Relaxed structures from a DFT study of the aqueous equilibrium [WO2(H2PO4)(OH)(H2O)2] ⇌ [WO2(HPO4)(OH)(H2O)2]⁻ + H⁺; ligand, in any protonation state: phosphate

They can include metastable forms and fragments. Learned potentials proposed many of the starting structures.

A dissolved species (7 H, 9 O, 1 P and 1 W atoms, singlet), relaxed in B3LYP-D4 in a continuum of water:
18
pbc="F F F"
W 0.584 1.462 -0.405
O 0.472 -0.488 -0.895
P -0.488 -1.561 -1.439
O 0.248 -2.957 -1.273
O -1.662 -1.529 -0.35
O -0.957 -1.424 -2.829
O 2.047 1.829 -1.251
O -0.679 2.003 -1.456
O 0.674 2.866 0.895
O -1.094 0.783 1.076
O 1.802 0.36 1.238
H -2.465 -2.03 -0.575
H -0.791 0.598 1.98
H -0.123 3.078 1.408
H 1.58 -0.577 1.372
H -1.536 -0.038 0.769
H 0.596 -3.147 -0.383
H 1.793 0.771 2.118

A dissolved species (5 H, 8 O, 1 P and 1 W atoms, singlet), relaxed in B3LYP-D4 in a continuum of water:
15
pbc="F F F"
W 0.888 -0.495 -0.733
O 1.19 0.377 1.084
P 0.241 -0.549 1.948
O -0.145 -1.477 0.724
O -1.04 0.295 2.341
O 0.809 -1.188 3.144
O 2.278 -1.465 -0.887
O -0.188 -1.32 -2.024
O 1.524 1.06 -1.562
O -1.113 0.887 -0.429
H -1.434 0.727 1.552
H -1.149 -1.21 -2.127
H 1.107 1.938 -1.529
H -1.038 1.834 -0.639
H -1.929 0.587 -0.864

A dissolved species (7 H, 9 O, 1 P and 1 W atoms, singlet), relaxed in B3LYP-D4 in a continuum of water:
18
pbc="F F F"
W 1.098 0.508 -0.747
O 1.069 -0.629 0.887
P 0.133 -1.591 1.687
O -0.461 -2.569 0.596
O 0.766 -2.31 2.806
O -1.057 -0.685 2.22
O 2.698 0.196 -1.255
O 0.09 -1.042 -1.437
O -1.181 0.971 0.01
O 1.412 2.017 0.356
O 0.531 1.476 -2.267
H -1.399 1.905 0.174
H -0.394 -2.147 -0.315
H -0.484 -0.91 -2.208
H -1.338 -0.017 1.548
H -0.396 1.739 -2.4
H 0.775 2.443 0.952
H -1.861 0.646 -0.606

A dissolved species (7 H, 9 O, 1 P and 1 W atoms, singlet), relaxed in B3LYP-D4 in a continuum of water:
18
pbc="F F F"
W 1.134 0.625 -0.726
O 0.993 -0.488 0.847
P 0.059 -1.555 1.584
O -0.531 -2.434 0.504
O 0.771 -2.191 2.718
O -1.079 -0.521 2.111
O 2.7 0.19 -1.24
O 0.087 -1.058 -1.513
O -1.004 1.22 -0.003
O 1.587 2.182 0.226
O 0.532 1.43 -2.32
H -1.729 1.142 -0.644
H -0.261 -1.721 -0.794
H -0.608 -0.907 -2.175
H -1.853 -0.944 2.523
H -0.396 1.603 -2.551
H 0.885 2.705 0.653
H -1.288 0.724 0.8

A dissolved species (7 H, 9 O, 1 P and 1 W atoms, singlet), relaxed in B3LYP-D4 in a continuum of water:
18
pbc="F F F"
W -0.242 1.742 -0.485
O 0.498 -0.252 -1.15
P 0.258 -1.631 -0.609
O 1.056 -1.903 0.717
O 0.776 -2.691 -1.628
O -1.261 -1.86 -0.351
O 1.659 2.01 -0.257
O -0.759 3.081 0.484
O 0.251 0.561 1.657
O -1.856 0.599 -0.203
O -0.512 2.257 -2.117
H 0.913 -1.159 1.355
H 0.683 -3.633 -1.391
H -1.706 -0.933 -0.259
H 2.247 1.378 -0.701
H -0.516 0.514 2.253
H 0.934 1.048 2.148
H -2.423 0.873 0.536

A dissolved species (5 H, 8 O, 1 P and 1 W atoms, singlet), relaxed in B3LYP-D4 in a continuum of water:
15
pbc="F F F"
W -1.566 0.65 0.153
O -0.098 0.494 -1.105
P 1.44 0.582 -1.395
O 1.866 1.749 -2.181
O 1.786 -0.745 -2.188
O 2.146 0.509 0.013
O 0.113 -0.661 1.364
O -2.725 1.418 -0.866
O -1.248 1.793 1.402
O -2.636 -0.788 0.766
H 1.549 -1.579 -1.743
H 1.596 0.044 0.696
H 0.114 -1.619 1.188
H 0.042 -0.569 2.33
H -2.381 -1.279 1.566

A dissolved species with 12 outer waters (31 H, 21 O, 1 P and 1 W atoms, singlet), relaxed in B3LYP-D4 in a continuum of water:
54
pbc="F F F"
W 0.233 1.932 -0.085
O -0.191 0.258 -1.123
P -0.949 -1.055 -1.352
O 0.009 -2.259 -1.014
O -2.09 -1.039 -0.257
O -1.458 -1.222 -2.743
O 1.563 2.435 -1.092
O -1.124 2.836 -0.668
O 0.639 2.939 1.481
O -1.201 0.902 1.428
O 1.538 0.395 0.907
H -2.732 -1.859 -0.237
H -0.753 0.612 2.238
H -0.138 3.31 2.004
H 1.223 -0.507 1.158
H -1.64 0.106 1.056
H 0.357 -2.291 -0.063
H 2.093 0.74 1.645
O 3.666 -2.288 0.851
H 4.242 -3.062 0.944
H 3.474 -2.204 -0.123
O 2.964 1.924 2.634
H 2.207 2.504 2.392
H 2.888 1.779 3.589
O 1.036 -2.198 1.373
H 0.66 -2.638 2.15
H 2.005 -2.412 1.336
O -1.451 3.939 2.739
H -1.534 3.595 3.641
H -2.269 3.633 2.268
O -3.469 -3.083 -3.027
H -3.104 -3.896 -3.409
H -2.72 -2.439 -3.028
O 2.941 -1.818 -1.716
H 3.17 -0.854 -1.72
H 1.971 -1.861 -1.655
O 3.814 0.779 -1.525
H 3.051 1.381 -1.399
H 4.205 0.686 -0.625
O -3.696 -2.993 -0.337
H -3.677 -3.17 -1.317
H -3.342 -3.794 0.081
O -0.462 0.545 -4.643
H -0.45 0.066 -5.484
H -0.818 -0.102 -3.994
O -3.741 3.223 1.418
H -4.464 3.067 2.043
H -3.783 2.466 0.786
O 4.827 0.309 1.05
H 4.446 -0.594 1.11
H 4.268 0.863 1.628
O -3.985 1.187 -0.457
H -4.873 0.799 -0.445
H -3.378 0.425 -0.411

A dissolved species with 12 outer waters (31 H, 21 O, 1 P and 1 W atoms, singlet), relaxed in B3LYP-D4 in a continuum of water:
54
pbc="F F F"
W 0.843 0.788 -0.942
O 0.095 -1.048 -1.232
P -0.964 -2.147 -1.012
O -0.189 -3.45 -0.599
O -1.776 -1.642 0.245
O -1.822 -2.418 -2.2
O 2.455 0.437 -1.511
O 0.04 1.467 -2.332
O 1.234 2.372 0.025
O -1.136 0.974 0.247
O 1.24 -0.208 1.014
H -2.753 -1.96 0.378
H -0.999 1.323 1.17
H 0.525 3.047 0.249
H 1.433 -1.175 1.127
H -1.546 0.083 0.355
H 0.533 -3.294 0.094
H 1.613 0.334 1.752
O 2.142 1.75 2.625
H 3.095 1.486 2.685
H 2.058 2.215 1.768
O -1.82 -0.059 -3.816
H -1.804 -0.914 -3.337
H -1.139 0.481 -3.364
O -2.667 2.887 -1.021
H -2.155 2.143 -0.628
H -2.17 3.123 -1.819
O -0.697 2.033 2.693
H -1.238 1.759 3.449
H 0.233 1.858 2.944
O -0.654 4.102 0.777
H -1.418 3.901 0.2
H -0.826 3.583 1.59
O 4.16 -3.002 0.247
H 4.406 -2.046 0.168
H 4.802 -3.381 0.867
O -4.131 0.97 -2.693
H -3.801 1.619 -2.041
H -3.312 0.667 -3.158
O -4.202 -2.337 0.516
H -4.662 -1.743 1.129
H -4.503 -2.074 -0.4
O 4.626 -0.305 0.005
H 5.415 -0.091 -0.516
H 3.862 -0.005 -0.545
O -4.535 -1.719 -2.057
H -3.605 -2.006 -2.198
H -4.499 -0.743 -2.194
O 1.663 -2.856 1.15
H 2.609 -2.986 0.849
H 1.591 -3.272 2.023
O 4.725 0.877 2.509
H 4.916 0.165 3.139
H 4.708 0.438 1.624

A dissolved species with 12 outer waters (31 H, 21 O, 1 P and 1 W atoms, singlet), relaxed in B3LYP-D4 in a continuum of water:
54
pbc="F F F"
W -0.212 1.557 -0.939
O 0 -0.555 -1.489
P -0.314 -1.95 -1.018
O -0.487 -1.943 0.548
O 0.788 -2.977 -1.381
O -1.596 -2.534 -1.665
O 1.69 1.445 -0.894
O -0.279 3.093 -0.085
O 0.051 0.487 1.173
O -2.042 0.984 -0.499
O -0.516 1.956 -2.61
H -0.237 -1.029 0.93
H 1.577 -3.1 -0.682
H -2.398 -1.87 -1.74
H 2.255 0.776 -1.361
H -0.699 0.771 1.77
H 0.924 0.666 1.628
H -2.297 1.027 0.453
O -1.798 3.952 2.099
H -1.19 4.328 2.754
H -1.229 3.726 1.329
O 1.983 3.64 1.516
H 1.702 4.215 2.244
H 1.176 3.51 0.971
O 2.64 -3.288 0.256
H 2.288 -3.651 1.084
H 3.028 -2.393 0.488
O 0.285 0.162 -4.655
H -0.532 -0.195 -5.034
H -0.014 0.767 -3.941
O -3.445 -0.823 -1.828
H -4.219 -1.071 -1.298
H -2.994 -0.086 -1.322
O 2.055 -1.78 -3.779
H 1.37 -1.134 -4.079
H 1.606 -2.338 -3.119
O 3.43 -0.233 -2.058
H 4.114 0.254 -2.541
H 2.981 -0.82 -2.727
O 3.742 -0.9 0.623
H 3.685 -0.617 -0.317
H 3.278 -0.207 1.139
O -3.602 -0.568 3.703
H -3.477 -1.245 2.992
H -4.56 -0.436 3.762
O 2.419 1.048 2.209
H 2.524 0.954 3.168
H 2.369 2.024 2.032
O -2.22 1.24 2.219
H -2.235 2.201 2.425
H -2.775 0.733 2.86
O -3.133 -2.304 1.621
H -3.232 -3.249 1.812
H -2.23 -2.216 1.253

A dissolved species (6 H, 9 O, 1 P and 1 W atoms, charge -1, singlet), relaxed in B3LYP-D4 in a continuum of water:
17
pbc="F F F"
W -1.057 1.099 0.433
O 0.581 0.337 1.221
P 1.887 -0.51 0.918
O 1.288 -2.011 0.676
O 2.787 -0.507 2.105
O 2.421 -0.092 -0.429
O -0.646 2.776 0.618
O -1.243 -1.177 -0.164
O -2.392 1.195 -0.956
O -2.144 0.773 1.748
O 0.287 0.985 -1.434
H -1.456 -1.324 -1.1
H 1.151 -2.509 1.5
H 1.186 0.585 -1.196
H -0.066 0.448 -2.161
H -2.16 1.624 -1.794
H -0.424 -1.691 0.016

A dissolved species (4 H, 8 O, 1 P and 1 W atoms, charge -1, singlet), relaxed in B3LYP-D4 in a continuum of water:
14
pbc="F F F"
W 0.499 -1.294 0.438
O -1.244 -0.764 -0.5
P -0.693 0.236 -1.6
O -1.187 0.005 -2.975
O -1.045 1.719 -1.084
O 0.807 0.087 -1.266
O 0.177 0.92 1.386
O -0.284 -1.793 1.912
O 0.869 -2.775 -0.377
O 2.282 -0.824 0.966
H -1.921 2.05 -1.346
H -0.365 0.873 2.19
H 2.386 0.008 1.456
H -0.28 1.555 0.8

A dissolved species (2 H, 7 O, 1 P and 1 W atoms, charge -1, singlet), relaxed in B3LYP-D4 in a continuum of water:
11
pbc="F F F"
W 0.501 -1.001 -0.857
O -1.031 0.017 0.217
P -0.1 0.758 1.228
O -0.138 2.291 0.79
O 1.243 0.139 0.668
O -0.336 0.594 2.678
O 1.389 -2.443 -0.487
O -1.02 -1.811 -1.684
O 1.293 -0.201 -2.175
H -0.007 2.92 1.52
H -1.794 -1.264 -1.899

A dissolved species (6 H, 9 O, 1 P and 1 W atoms, charge -1, singlet), relaxed in B3LYP-D4 in a continuum of water:
17
pbc="F F F"
W -0.49 1.467 0.202
O 1.131 0.422 0.564
P 1.738 -0.934 1.124
O 2.548 -1.537 -0.14
O 0.589 -1.859 1.46
O 2.76 -0.648 2.17
O 0.269 2.881 -0.466
O -1.438 -0.587 0.552
O -2.196 1.715 -0.673
O -0.879 1.912 1.834
O -0.094 0.396 -1.873
H -0.729 -1.213 0.931
H 1.971 -1.908 -0.829
H 0.444 -0.412 -1.848
H -0.897 0.166 -2.37
H -2.94 1.158 -0.396
H -1.789 -1.019 -0.243

A dissolved species (6 H, 9 O, 1 P and 1 W atoms, charge -1, singlet), relaxed in B3LYP-D4 in a continuum of water:
17
pbc="F F F"
W 0.284 0.745 -1.19
O -1.238 0.353 0.01
P -1.571 -0.352 1.392
O -0.924 -1.713 1.404
O -3.027 -0.225 1.685
O -0.703 0.529 2.457
O -0.532 -0.482 -2.427
O -0.268 2.198 -1.924
O 1.121 1.393 0.426
O 1 -1.355 -0.338
O 2.004 0.696 -2.011
H -1.143 1.358 2.713
H -0.589 -1.426 -2.208
H 0.72 1.185 1.294
H 0.335 -1.639 0.364
H 1.854 -1.304 0.118
H 2.676 0.039 -1.765

A dissolved species (6 H, 9 O, 1 P and 1 W atoms, charge -1, singlet), relaxed in B3LYP-D4 in a continuum of water:
17
pbc="F F F"
W 0.711 0.178 1.274
O 1.102 0.088 -0.677
P 0.36 0.134 -2.07
O 1.331 -0.04 -3.189
O -0.848 -0.773 -2.029
O -0.168 1.682 -2.013
O 1.324 -1.647 1.31
O 2.156 0.887 1.876
O -0.221 0.099 2.933
O -1.277 -0.893 0.552
O -0.304 1.729 0.763
H -0.875 1.879 -2.649
H 0.939 -2.324 0.731
H -1.15 -0.183 2.96
H -1.254 -0.944 -0.455
H -1.376 -1.805 0.867
H -0.45 1.932 -0.185

A dissolved species (6 H, 9 O, 1 P and 1 W atoms, charge -1, singlet), relaxed in B3LYP-D4 in a continuum of water:
17
pbc="F F F"
W 0.649 0.507 1.148
O 0.802 0.693 -0.812
P 0.277 0.15 -2.205
O -1.151 -0.318 -2.015
O 0.566 1.133 -3.288
O 1.22 -1.132 -2.506
O 1.018 -1.364 0.866
O 2.216 1.012 1.633
O -0.035 0.158 2.907
O -1.51 -0.158 0.537
O -0.223 2.222 1.085
H 1.102 -1.856 -1.868
H 0.395 -1.947 0.405
H -0.947 -0.142 3.043
H -1.514 -0.278 -0.47
H -1.793 -1.007 0.912
H -1.071 2.326 0.626

A dissolved species (4 H, 8 O, 1 P and 1 W atoms, charge -1, singlet), relaxed in B3LYP-D4 in a continuum of water:
14
pbc="F F F"
W -0.872 -0.665 0.82
O -1.028 0.627 -0.926
P -0.236 -0.302 -1.89
O -0.013 -1.483 -0.86
O 1.199 0.346 -2.163
O -0.841 -0.659 -3.192
O -2.424 -1.426 0.78
O 0.078 -1.65 1.899
O -1.346 0.869 1.867
O 1.286 0.578 0.657
H 1.634 0.575 -1.313
H -0.653 1.454 2.212
H 1.963 0.209 1.248
H 1.253 1.528 0.86

A dissolved species (6 H, 9 O, 1 P and 1 W atoms, charge -1, singlet), relaxed in B3LYP-D4 in a continuum of water:
17
pbc="F F F"
W 0.081 1.921 -0.36
O 0.573 -1.938 -0.068
P -0.757 -1.407 0.366
O -0.943 0.089 0.363
O -1.106 -1.857 1.862
O -1.94 -1.977 -0.547
O 0.657 1.865 1.511
O -0.246 1.106 -2.102
O 1.858 0.35 -0.567
O -1.413 2.812 -0.276
O 1.267 3.124 -0.786
H -1.887 -2.932 -0.723
H 1.539 -0.577 -0.391
H -0.923 -2.793 2.052
H 0.242 1.164 2.037
H 0.446 0.529 -2.459
H 2.552 0.521 0.088

A dissolved species (4 H, 8 O, 1 P and 1 W atoms, charge -1, singlet), relaxed in B3LYP-D4 in a continuum of water:
14
pbc="F F F"
W -0.161 0.733 1.368
O 1.209 -0.099 0.099
P 1.289 -0.962 -1.176
O 0.698 -2.366 -0.68
O 0.24 -0.357 -2.193
O 2.627 -1.099 -1.792
O -0.159 -0.631 2.447
O -1.793 1.481 2.076
O -1.103 0.881 -0.407
O 0.974 1.939 1.907
H 0.785 -3.089 -1.325
H -0.458 0.158 -1.665
H -2.098 2.333 1.721
H -2.051 1.079 -0.381

A dissolved species (4 H, 8 O, 1 P and 1 W atoms, charge -1, singlet), relaxed in B3LYP-D4 in a continuum of water:
14
pbc="F F F"
W -0.951 -0.056 -0.613
O 1.116 -0.21 -0.274
P 1.862 -0.071 1.067
O 1.474 1.366 1.649
O 3.33 -0.226 1.053
O 1.215 -1.148 2.055
O -1.204 -1.32 0.567
O -0.221 -0.319 -2.412
O -0.913 1.505 0.179
O -2.715 -0.048 -1.349
H 0.587 1.663 1.335
H 0.281 -1.357 1.822
H -0.874 -0.437 -3.119
H -2.987 0.657 -1.961

A dissolved species (2 H, 7 O, 1 P and 1 W atoms, charge -1, singlet), relaxed in B3LYP-D4 in a continuum of water:
11
pbc="F F F"
W -0.242 -1.691 -0.839
O 1.511 1.481 0.814
P 0.049 0.979 1.172
O -0.035 -0.504 0.703
O -0.975 1.797 0.278
O -0.222 1.2 2.599
O -1.416 -2.947 -0.483
O -0.8 -0.771 -2.224
O 1.289 -2.446 -1.247
H 1.813 1.312 -0.097
H -0.97 1.591 -0.675

A dissolved species (6 H, 9 O, 1 P and 1 W atoms, charge -1, singlet), relaxed in B3LYP-D4 in a continuum of water:
17
pbc="F F F"
W -0.17 -1.051 0.232
O -0.394 1.049 0.504
P -0.491 2.161 -0.554
O -1.74 1.807 -1.492
O -0.636 3.549 -0.064
O 0.804 2.012 -1.47
O 1.382 -0.501 -0.908
O -1.217 -0.874 -1.153
O 0.197 -2.909 0.061
O 1.101 -0.823 1.733
O -1.572 -1.238 1.539
H -1.794 0.834 -1.644
H 1.16 1.073 -1.417
H 2.232 -0.496 -0.44
H 0.794 -3.332 0.7
H 1.682 -0.065 1.891
H -1.338 -1.195 2.48

A dissolved species (6 H, 9 O, 1 P and 1 W atoms, charge -1, singlet), relaxed in B3LYP-D4 in a continuum of water:
17
pbc="F F F"
W -0.343 -0.22 -1.238
O -0.212 1.397 -0.155
P 0.479 1.886 1.21
O 0.079 0.901 2.287
O 0.202 3.331 1.443
O 2.041 1.714 0.865
O -2.252 -0.181 -1.112
O -0.221 0.463 -2.808
O 1.561 -0.38 -0.724
O -0.535 -1.209 0.893
O -0.259 -2.059 -1.741
H 2.158 0.886 0.327
H -2.744 -0.418 -0.31
H 1.919 -1.268 -0.577
H -1.386 -1.608 1.132
H -0.348 -0.487 1.575
H -0.14 -2.748 -1.067

A dissolved species (2 H, 7 O, 1 P and 1 W atoms, charge -1, singlet), relaxed in B3LYP-D4 in a continuum of water:
11
pbc="F F F"
W 1.14 0.482 -0.671
O 0.017 -0.135 1.03
P -1.15 -0.824 0.255
O -0.573 -0.508 -1.184
O -1.465 -2.24 0.536
O -2.417 0.12 0.472
O 0.928 1.837 -1.729
O 2.172 1.344 0.688
O 2.277 -0.604 -1.402
H -3.27 -0.348 0.482
H 2.341 0.876 1.523

A dissolved species (6 H, 9 O, 1 P and 1 W atoms, charge -1, singlet), relaxed in B3LYP-D4 in a continuum of water:
17
pbc="F F F"
W 0.717 -0.354 -0.934
O 0.554 0.113 1.19
P -0.681 0.414 2.048
O -1.462 1.589 1.303
O -0.47 0.755 3.475
O -1.626 -0.875 1.949
O 1.626 -1.867 -0.174
O 0.956 -0.731 -2.59
O -1.019 -1.265 -0.65
O -0.559 1.206 -1.145
O 2.126 0.953 -0.798
H -1.586 -1.226 1.019
H 1.963 -2.54 -0.788
H -0.116 2.016 -1.443
H -1.774 -0.948 -1.171
H 2.6 1.19 -1.611
H -1.249 1.57 0.319

A dissolved species (4 H, 8 O, 1 P and 1 W atoms, charge -1, singlet), relaxed in B3LYP-D4 in a continuum of water:
14
pbc="F F F"
W 0.567 -0.611 0.461
O 0.511 -0.09 -1.42
P -1.072 0.352 -1.582
O -1.431 -0.207 -0.139
O -1.106 1.861 -1.571
O -1.723 -0.37 -2.711
O 0.53 -2.462 0.176
O 2.227 -0.324 0.807
O -0.191 -0.59 2.196
O 0.384 1.675 0.689
H 1.338 -3.003 0.189
H -1.136 -0.395 2.317
H -0.144 2.041 -0.074
H 1.247 2.123 0.663

A dissolved species (4 H, 8 O, 1 P and 1 W atoms, charge -1, singlet), relaxed in B3LYP-D4 in a continuum of water:
14
pbc="F F F"
W -1.12 -0.178 -0.441
O 2.452 -0.06 -0.408
P 1.897 0.426 0.917
O 0.315 0.269 0.823
O 2.278 1.781 1.403
O 2.307 -0.607 2.085
O -1.784 -1.533 0.376
O -2.279 -0.103 -1.95
O -1.849 1.49 0.211
O 0.284 -0.664 -1.591
H -2.746 1.712 -0.089
H -3.157 -0.518 -1.927
H 2.166 -1.54 1.849
H 1.238 -0.476 -1.26

A dissolved species with 12 outer waters (28 H, 20 O, 1 P and 1 W atoms, charge -1, singlet), relaxed in B3LYP-D4 in a continuum of water:
50
pbc="F F F"
W 1.269 -0.903 0.366
O -0.524 -0.696 -0.637
P -0.31 0.7 -1.363
O -0.424 0.613 -2.85
O -1.355 1.725 -0.773
O 1.071 1.036 -0.769
O 0.178 0.454 1.887
O 0.721 -2.202 1.396
O 2.129 -1.727 -0.893
O 2.768 -0.132 1.233
H -2.315 1.61 -1.095
H -0.795 0.317 2.068
H 2.759 0.674 1.84
H 0.31 1.409 1.784
O -3.253 -0.979 0.094
H -2.32 -1.058 -0.191
H -3.599 -0.245 -0.456
O 5.173 -1.333 0.702
H 5.791 -1.102 1.412
H 4.346 -0.838 0.914
O 0.499 -1.58 -4.23
H 0.21 -0.751 -3.778
H 0.106 -1.533 -5.114
O -0.982 -3.006 -2.299
H -0.91 -2.292 -1.638
H -0.477 -2.643 -3.058
O 1.577 3.39 0.652
H 0.664 3.586 0.96
H 1.453 2.606 0.072
O -1.133 3.547 1.343
H -1.292 2.851 0.671
H -1.33 3.123 2.192
O -3.77 1.24 -1.58
H -4.426 1.954 -1.595
H -3.62 0.961 -2.524
O 2.85 2.074 2.642
H 2.373 2.645 1.98
H 2.277 2.056 3.424
O -1.174 -2.352 3.471
H -0.479 -2.355 2.78
H -1.691 -1.549 3.261
O -2.381 -0.001 2.446
H -2.908 0.734 2.793
H -2.828 -0.303 1.609
O 4.251 -3.951 0.858
H 4.621 -3.037 0.832
H 4.811 -4.424 1.49
O -2.92 0.33 -3.958
H -1.987 0.432 -3.651
H -3.004 0.924 -4.72

A dissolved species with 12 outer waters (28 H, 20 O, 1 P and 1 W atoms, charge -1, singlet), relaxed in B3LYP-D4 in a continuum of water:
50
pbc="F F F"
W 0.702 -0.883 0.375
O -0.965 -0.011 -0.467
P -0.366 0.41 -1.867
O -1.077 -0.196 -3.031
O -0.349 1.987 -1.958
O 1.094 -0.046 -1.602
O 1.158 1.307 0.935
O -0.032 -0.891 1.978
O 0.431 -2.499 -0.207
O 2.573 -1.006 0.655
H -1.29 2.432 -1.95
H 0.387 1.725 1.383
H 3.044 -0.428 1.334
H 1.515 1.96 0.278
O 2.035 -3.388 -2.374
H 2.813 -2.818 -2.171
H 1.385 -3.126 -1.69
O -2.664 -1.789 2.204
H -1.729 -1.487 2.167
H -2.955 -1.586 3.106
O -3.427 2.191 0.613
H -3.742 1.261 0.509
H -2.64 2.112 1.195
O -3.553 0.895 -3.522
H -2.673 0.454 -3.427
H -3.622 1.124 -4.461
O 2.708 -6.017 -1.946
H 2.473 -5.064 -2.073
H 2.924 -6.092 -1.004
O -1.177 1.793 2.269
H -1.079 0.832 2.414
H -1.188 2.187 3.155
O 1.977 3.066 -0.941
H 1.151 2.871 -1.434
H 1.894 3.99 -0.658
O -4.181 -0.452 0.329
H -5.106 -0.622 0.56
H -3.655 -0.94 1.01
O 3.751 0.33 2.593
H 2.976 0.349 3.211
H 3.918 1.258 2.368
O -2.696 2.951 -1.888
H -2.989 2.7 -0.97
H -3.138 2.301 -2.487
O 4.115 -1.726 -1.541
H 4.186 -0.946 -2.111
H 3.616 -1.414 -0.751
O 1.478 0.14 4.118
H 0.889 -0.196 3.407
H 1.1 0.999 4.363

A dissolved species with 12 outer waters (30 H, 21 O, 1 P and 1 W atoms, charge -1, singlet), relaxed in B3LYP-D4 in a continuum of water:
53
pbc="F F F"
W -0.44 0.92 0.531
O 1.013 -0.169 1.288
P 1.928 -1.444 1.069
O 0.897 -2.666 1.122
O 2.94 -1.524 2.168
O 2.454 -1.393 -0.353
O 0.414 2.433 0.482
O -1.299 -1.24 0.234
O -1.803 1.253 -0.751
O -1.419 1.019 1.98
O 0.622 0.23 -1.367
H -1.603 -1.417 -0.67
H 0.502 -2.841 2.057
H 1.357 -0.415 -1.166
H 0.055 -0.186 -2.035
H -1.607 1.672 -1.65
H -0.644 -1.944 0.448
O -2.114 -1.125 3.607
H -2.95 -1.48 3.269
H -1.901 -0.372 3.011
O 2.085 -1.948 4.703
H 2.675 -2.596 5.117
H 2.47 -1.783 3.803
O -4.258 0.092 -0.415
H -4.079 -0.715 0.091
H -3.367 0.495 -0.557
O 4.085 0.561 -1.45
H 3.93 0.276 -2.38
H 3.587 -0.11 -0.932
O -3.489 2.758 2.805
H -4.239 2.473 2.235
H -2.751 2.174 2.54
O -0.121 -3.015 3.456
H 0.605 -2.675 4.033
H -0.845 -2.342 3.522
O 1.249 2.824 -3.615
H 1.769 2.845 -2.766
H 1.614 2.076 -4.111
O 2.616 2.881 -1.263
H 3.144 2.043 -1.28
H 1.897 2.72 -0.618
O -5.58 1.935 1.13
H -5.145 1.235 0.581
H -6.279 1.473 1.617
O 2.424 -2.72 -2.714
H 1.508 -2.947 -2.936
H 2.382 -2.341 -1.803
O -1.373 2.401 -3.058
H -0.408 2.527 -3.268
H -1.724 1.864 -3.785
O 3.457 -0.489 -3.974
H 2.734 0.016 -4.375
H 3.027 -1.3 -3.604

A dissolved species with 12 outer waters (30 H, 21 O, 1 P and 1 W atoms, charge -1, singlet), relaxed in B3LYP-D4 in a continuum of water:
53
pbc="F F F"
W -0.956 1.414 0.126
O 0.315 0.684 1.458
P 1.597 -0.225 1.637
O 1.054 -1.708 1.364
O 2.087 -0.101 3.053
O 2.585 0.098 0.541
O -0.723 3.091 0.546
O -0.844 -0.779 -0.489
O -1.655 1.606 -1.631
O -2.447 0.989 0.952
O 0.971 1.471 -1.048
H -0.863 -1.105 -1.437
H 0.401 -2.069 2.082
H 1.709 1.037 -0.538
H 0.978 1.037 -1.942
H -1.203 2.201 -2.307
H -0.218 -1.336 0.013
O 2.894 -1.389 -1.784
H 2.837 -0.867 -0.949
H 2.444 -2.232 -1.548
O -0.517 3.259 -3.34
H 0.246 2.835 -3.762
H -0.13 3.894 -2.685
O 1.214 0.042 -3.316
H 1.889 -0.529 -2.851
H 1.662 0.416 -4.09
O -2.703 -0.89 2.999
H -3.538 -1.339 2.798
H -2.602 -0.22 2.287
O 1.538 -3.579 -0.696
H 0.666 -3.701 -1.104
H 1.368 -3.002 0.079
O -3.394 -0.149 -2.85
H -3.779 -0.536 -2.032
H -2.827 0.569 -2.486
O 1.019 -1.476 5.12
H 1.465 -0.961 4.399
H 1.699 -2.076 5.462
O -0.553 -2.567 3.149
H -1.351 -1.984 3.092
H -0.074 -2.272 3.962
O 3.972 1.759 3.73
H 4.793 1.464 3.31
H 3.301 1.085 3.463
O -0.999 -1.575 -2.999
H -1.86 -1.116 -3.141
H -0.3 -0.973 -3.339
O -4.198 -0.934 -0.249
H -3.602 -0.286 0.182
H -3.788 -1.793 -0.063
O 0.411 4.832 -1.311
H -0.022 5.696 -1.233
H 0.032 4.288 -0.584
